Relaxed structures: I41/amd TaBO4(110) on P21/c La2Si2O7(001)

2 cells of TaBO4(110) on 1 of La2Si2O7(001), with [001] along [100]; the film is strained by −0.3% and −1.1% in the plane and +0.8% along its normal. The learned potential PET-MAD placed the film on the substrate, for up to three pairs of terminations. DFT then relaxed up to 6 Å on each side of the interface, with the rest of the substrate held and the rest of the film rigid, and the same atoms of each slab alone.

The interface (16 B, 12 La, 106 O, 12 Si and 16 Ta atoms), relaxed in r2SCAN+rVV10:
162
Lattice="5.4243 0 0 0 8.7458 0 0 0 51.2" pbc="T T F"
O 3.498 3.251 6.628
La 1.684 2.153 7.166
O 0.544 3.92 7.251
Si 4.408 4.219 7.571
O 4.05 5.777 7.606
O 0.098 1.232 8.839
O 1.246 6.981 8.776
La 4.316 7.543 8.863
O 2.94 1.236 9.073
O 4.152 3.617 9.115
Si 4.285 2.062 9.54
Si 1.471 6.635 10.319
O 1.414 5.079 10.79
O 2.853 7.35 10.823
O 0.222 7.448 11.044
La 1.464 0.928 11.088
O 4.529 1.913 11.126
O 1.965 2.873 12.217
Si 1.575 4.435 12.281
La 4.201 7.076 12.968
O 2.808 5.109 13.095
O 0.219 4.668 13.161
O 2.728 0.295 13.258
O 0.138 0.736 13.324
La 4.169 2.703 13.451
Si 1.371 0.062 14.138
O 0.981 7.246 14.202
La 1.494 5.317 15.322
O 3.78 6.428 15.267
O 2.77 3.097 15.458
O 1.542 0.685 15.632
O 0.181 3.019 15.714
Si 1.545 2.225 16.138
Si 4.066 6.52 16.85
O 0.006 5.727 17.274
O 4.07 8.061 17.356
O 2.841 5.648 17.53
O 1.832 2.318 17.721
La 4.117 3.428 17.665
O 4.63 1.5 18.785
Si 4.24 8.684 18.849
La 1.442 6.043 19.536
O 0.049 8.01 19.663
O 2.884 8.451 19.73
O 5.393 4.078 19.826
O 2.803 3.637 19.892
La 1.41 1.67 20.02
Si 4.04 4.283 20.735
O 3.639 5.846 20.842
O 0.973 6.658 21.84
La 4.152 7.859 21.846
O 5.402 1.252 21.957
O 4.235 3.627 22.215
O 2.767 1.403 22.257
Si 4.181 2.08 22.725
Si 1.302 6.699 23.397
O 2.57 7.672 23.761
O 1.844 5.282 24.035
O 0.027 7.392 24.139
La 1.315 1.09 24.305
O 4.482 1.706 24.259
O 4.97 4.506 24.889
Si 1.076 4.391 25.243
O 1.87 3.017 25.351
La 3.73 6.213 25.427
O 1.522 5.362 26.559
O 0.909 0.349 27.183
O 3.232 8.001 27.244
O 3.787 4.87 27.42
O 0.343 3.351 27.553
B 2.049 8.58 28.014
B 4.744 4.119 28.175
Ta 1.977 4.274 28.179
Ta 4.784 8.634 28.314
O 2.909 0.73 28.854
O 1.141 7.73 28.895
O 3.73 3.347 28.971
O 0.23 5.043 29.022
O 5.131 1.26 29.615
O 2.437 5.627 29.611
O 4.342 7.225 29.618
O 1.591 2.863 29.704
B 0.655 2.073 30.439
Ta 3.319 2.05 30.408
Ta 0.678 6.389 30.405
B 3.376 6.408 30.412
O 1.58 1.236 31.201
O 5.105 2.811 31.213
O 4.315 5.632 31.195
O 2.43 7.192 31.19
O 3.769 0.619 31.816
O 1.063 5.001 31.83
O 0.247 7.807 31.832
O 2.954 3.434 31.85
B 2.006 4.222 32.621
Ta 4.718 4.221 32.621
Ta 2.006 8.594 32.621
B 4.718 8.595 32.621
O 0.242 0.637 33.411
O 1.058 3.442 33.419
O 2.954 5.01 33.411
O 3.77 7.815 33.419
O 2.414 1.256 34.034
O 4.311 2.822 34.042
O 5.126 5.629 34.034
O 1.599 7.195 34.042
Ta 0.651 2.036 34.833
B 3.362 2.034 34.832
B 0.65 6.407 34.832
Ta 3.363 6.409 34.833
O 4.312 1.266 35.629
O 2.413 2.797 35.635
O 1.6 5.639 35.629
O 5.125 7.17 35.635
O 1.056 0.61 36.238
O 0.243 3.453 36.244
O 3.768 4.983 36.238
O 2.955 7.826 36.244
Ta 2.006 4.221 37.041
B 4.718 4.222 37.042
B 2.006 8.595 37.042
Ta 4.718 8.594 37.041
O 2.954 0.637 37.831
O 3.77 3.442 37.839
O 0.242 5.01 37.831
O 1.058 7.815 37.839
O 5.126 1.256 38.454
O 1.599 2.822 38.462
O 2.414 5.629 38.454
O 4.311 7.195 38.462
B 0.65 2.034 39.253
Ta 3.363 2.036 39.253
Ta 0.651 6.409 39.253
B 3.362 6.407 39.253
O 1.597 1.254 40.041
O 5.128 2.811 40.045
O 4.309 5.627 40.041
O 2.416 7.184 40.045
O 3.771 0.626 40.661
O 2.954 3.443 40.662
O 1.059 4.999 40.661
O 0.242 7.816 40.662
B 2.008 4.223 41.432
B 4.721 8.595 41.432
Ta 4.72 4.222 41.47
Ta 2.008 8.595 41.47
O 0.232 0.664 42.22
O 1.073 3.409 42.221
O 2.944 5.037 42.22
O 3.785 7.782 42.221
O 2.484 1.134 42.949
O 4.246 2.933 42.946
O 5.196 5.507 42.949
O 1.534 7.306 42.946
Ta 0.658 2.036 43.578
Ta 3.37 6.409 43.578
B 3.369 2.037 43.84
B 0.656 6.41 43.84
O 4.525 1.483 44.578
O 2.212 2.594 44.575
O 1.813 5.856 44.578
O 4.924 6.967 44.575

The strained slab of I41/amd TaBO4(110) alone (16 B, 64 O and 16 Ta atoms), relaxed in r2SCAN+rVV10:
96
Lattice="5.4243 0 0 0 8.7458 0 0 0 30.72" pbc="T T F"
O 0.865 0.432 6.723
O 0.461 3.667 6.726
O 3.577 4.806 6.723
O 3.173 8.039 6.726
B 4.731 4.239 7.453
B 2.02 8.612 7.453
Ta 2.019 4.24 7.712
Ta 4.731 8.612 7.712
O 2.911 0.766 8.338
O 3.842 3.347 8.347
O 0.199 5.139 8.338
O 1.13 7.72 8.346
O 5.146 1.247 9.071
O 1.605 2.863 9.075
O 2.434 5.62 9.071
O 4.317 7.236 9.074
Ta 3.376 2.053 9.825
Ta 0.664 6.426 9.825
B 0.664 2.053 9.86
B 3.376 6.425 9.861
O 1.612 1.271 10.628
O 5.14 2.83 10.633
O 4.324 5.644 10.628
O 2.428 7.203 10.633
O 3.783 0.643 11.248
O 1.071 5.016 11.248
O 2.968 3.458 11.253
O 0.256 7.831 11.253
B 2.02 4.24 12.044
Ta 4.732 4.239 12.044
Ta 2.02 8.612 12.044
B 4.732 8.613 12.044
O 0.255 0.655 12.834
O 1.072 3.46 12.841
O 2.967 5.028 12.834
O 3.784 7.833 12.841
O 2.428 1.274 13.457
O 4.324 2.84 13.465
O 5.14 5.647 13.457
O 1.612 7.213 13.465
Ta 0.665 2.055 14.256
B 3.376 2.052 14.255
B 0.664 6.425 14.255
Ta 3.377 6.428 14.256
O 4.326 1.284 15.052
O 2.427 2.816 15.058
O 1.614 5.657 15.052
O 5.139 7.189 15.058
O 1.069 0.628 15.661
O 0.256 3.471 15.667
O 3.781 5.001 15.661
O 2.968 7.844 15.667
Ta 2.02 4.239 16.464
B 4.732 4.24 16.465
B 2.02 8.613 16.465
Ta 4.732 8.612 16.464
O 2.967 0.655 17.254
O 3.784 3.46 17.262
O 0.255 5.028 17.254
O 1.072 7.833 17.262
O 5.14 1.274 17.877
O 1.612 2.84 17.885
O 2.428 5.647 17.877
O 4.324 7.213 17.885
B 0.664 2.052 18.675
Ta 3.377 2.055 18.676
Ta 0.665 6.428 18.676
B 3.376 6.425 18.675
O 1.611 1.272 19.463
O 5.141 2.829 19.468
O 4.323 5.645 19.463
O 2.429 7.202 19.468
O 3.785 0.644 20.084
O 2.968 3.461 20.085
O 1.073 5.017 20.084
O 0.256 7.834 20.085
B 2.022 4.241 20.855
Ta 4.733 4.24 20.893
Ta 2.021 8.613 20.893
B 4.734 8.614 20.855
O 0.245 0.683 21.643
O 1.086 3.428 21.643
O 2.957 5.056 21.643
O 3.798 7.801 21.643
O 2.497 1.152 22.372
O 4.259 2.951 22.368
O 5.209 5.525 22.372
O 1.547 7.324 22.368
Ta 0.671 2.055 23.001
Ta 3.384 6.427 23.001
B 3.382 2.055 23.263
B 0.67 6.428 23.263
O 4.538 1.502 24.001
O 2.225 2.612 23.998
O 1.826 5.874 24.001
O 4.937 6.985 23.998

The interface (16 B, 12 La, 106 O, 12 Si and 16 Ta atoms), relaxed in r2SCAN+rVV10:
162
Lattice="5.4243 0 0 0 8.7458 0 0 0 51.84" pbc="T T F"
O 5.419 4.089 6.685
O 2.74 3.845 6.854
La 1.495 5.597 6.935
Si 4.106 4.247 7.583
O 3.914 5.895 7.82
O 4.29 3.49 9.017
O 1.218 6.728 8.982
La 4.183 7.782 9.218
O 0.071 1.001 9.271
O 3.008 1.152 9.605
Si 4.346 2.062 9.789
Si 1.401 6.577 10.588
O 1.389 5.036 11.061
O 2.753 7.328 11.079
O 0.139 7.409 11.224
La 1.412 0.993 11.332
O 4.686 2.287 11.365
O 1.965 2.873 12.502
Si 1.575 4.435 12.566
La 4.201 7.076 13.253
O 0.219 4.668 13.447
O 2.808 5.109 13.38
O 2.728 0.295 13.543
O 0.138 0.736 13.61
La 4.169 2.703 13.737
Si 1.371 0.062 14.424
O 0.981 7.246 14.488
La 1.494 5.317 15.608
O 3.78 6.428 15.552
O 2.77 3.097 15.743
O 1.542 0.685 15.917
O 0.181 3.019 15.999
Si 1.545 2.225 16.423
Si 4.066 6.52 17.135
O 0.006 5.727 17.559
O 4.07 8.061 17.641
O 2.841 5.648 17.815
O 1.832 2.318 18.006
La 4.117 3.428 17.951
O 4.63 1.5 19.071
Si 4.24 8.684 19.134
La 1.442 6.043 19.822
O 0.049 8.01 19.949
O 2.884 8.451 20.015
O 5.393 4.078 20.112
O 2.803 3.637 20.178
La 1.41 1.67 20.305
Si 4.037 4.322 20.992
O 3.593 5.867 21.045
O 0.814 6.42 22.209
La 4.139 7.798 22.179
O 0.104 1.335 22.29
O 2.915 1.401 22.539
O 4.248 3.71 22.501
Si 4.291 2.155 22.959
Si 1.122 6.805 23.74
O 2.513 7.611 23.911
O 0.03 7.908 24.221
La 1.527 0.983 24.443
O 4.578 2.008 24.552
O 0.994 5.505 24.745
O 1.931 3.186 25.329
O 3.585 5.345 25.352
Si 2.158 4.774 25.613
La 4.946 3.772 26.041
O 1.571 4.785 27.178
O 2.19 0.977 27.848
O 5.293 2.079 27.881
O 4.737 5.316 27.954
O 2.712 6.793 28.154
B 1.053 1.508 28.655
B 3.769 6.022 28.743
Ta 1.126 5.838 28.789
Ta 3.728 1.462 28.951
O 0.19 0.627 29.502
O 1.956 2.38 29.522
O 2.883 5.066 29.606
O 4.784 6.772 29.57
O 4.181 2.886 30.238
O 0.66 4.481 30.215
O 3.384 0.097 30.251
O 1.502 7.231 30.334
Ta 2.425 3.729 31.015
B 5.15 3.701 31.028
Ta 5.2 8.05 31.032
B 2.437 8.024 31.068
O 1.517 0.113 31.833
O 0.672 2.919 31.804
O 4.21 4.479 31.81
O 3.418 7.287 31.834
O 4.755 0.738 32.441
O 2.852 2.298 32.444
O 2.035 5.105 32.448
O 0.144 6.668 32.468
Ta 1.094 1.513 33.239
B 3.807 1.514 33.24
B 1.095 5.887 33.24
Ta 3.807 5.886 33.239
O 2.859 0.734 34.037
O 4.754 2.302 34.029
O 0.146 5.107 34.037
O 2.042 6.675 34.029
O 0.687 0.114 34.66
O 1.502 2.921 34.652
O 3.399 4.487 34.66
O 4.214 7.294 34.652
B 2.451 3.699 35.451
Ta 5.164 3.701 35.451
Ta 2.452 8.074 35.451
B 5.163 8.072 35.451
O 3.401 2.931 36.247
O 0.688 7.304 36.247
O 4.213 0.09 36.253
O 1.501 4.463 36.253
O 2.043 0.745 36.862
O 0.144 2.275 36.857
O 4.755 5.118 36.862
O 2.856 6.648 36.857
B 1.095 1.514 37.66
Ta 3.807 1.513 37.66
Ta 1.094 5.886 37.66
B 3.807 5.887 37.66
O 2.042 2.302 38.45
O 4.754 6.675 38.45
O 0.146 0.734 38.458
O 2.859 5.107 38.458
O 3.399 0.114 39.081
O 4.214 2.921 39.073
O 0.687 4.487 39.081
O 1.502 7.294 39.073
Ta 2.452 3.701 39.872
B 5.163 3.699 39.871
B 2.451 8.072 39.871
Ta 5.164 8.074 39.872
O 1.504 0.103 40.663
O 0.686 2.919 40.659
O 4.216 4.476 40.663
O 3.398 7.292 40.659
O 4.755 0.735 41.281
O 2.859 2.291 41.28
O 2.042 5.108 41.281
O 0.147 6.664 41.28
Ta 1.096 1.514 42.088
B 3.809 1.515 42.051
B 1.097 5.888 42.051
Ta 3.808 5.887 42.088
O 2.873 0.702 42.839
O 4.744 2.33 42.839
O 0.161 5.074 42.839
O 2.032 6.702 42.839
O 0.622 0.225 43.564
O 1.572 2.799 43.568
O 3.334 4.598 43.564
O 4.284 7.172 43.568
Ta 5.17 3.701 44.197
Ta 2.458 8.074 44.197
B 2.457 3.702 44.458
B 5.169 8.075 44.458
O 3.613 3.148 45.196
O 1.3 4.259 45.194
O 0.901 7.521 45.196
O 4.012 8.632 45.194
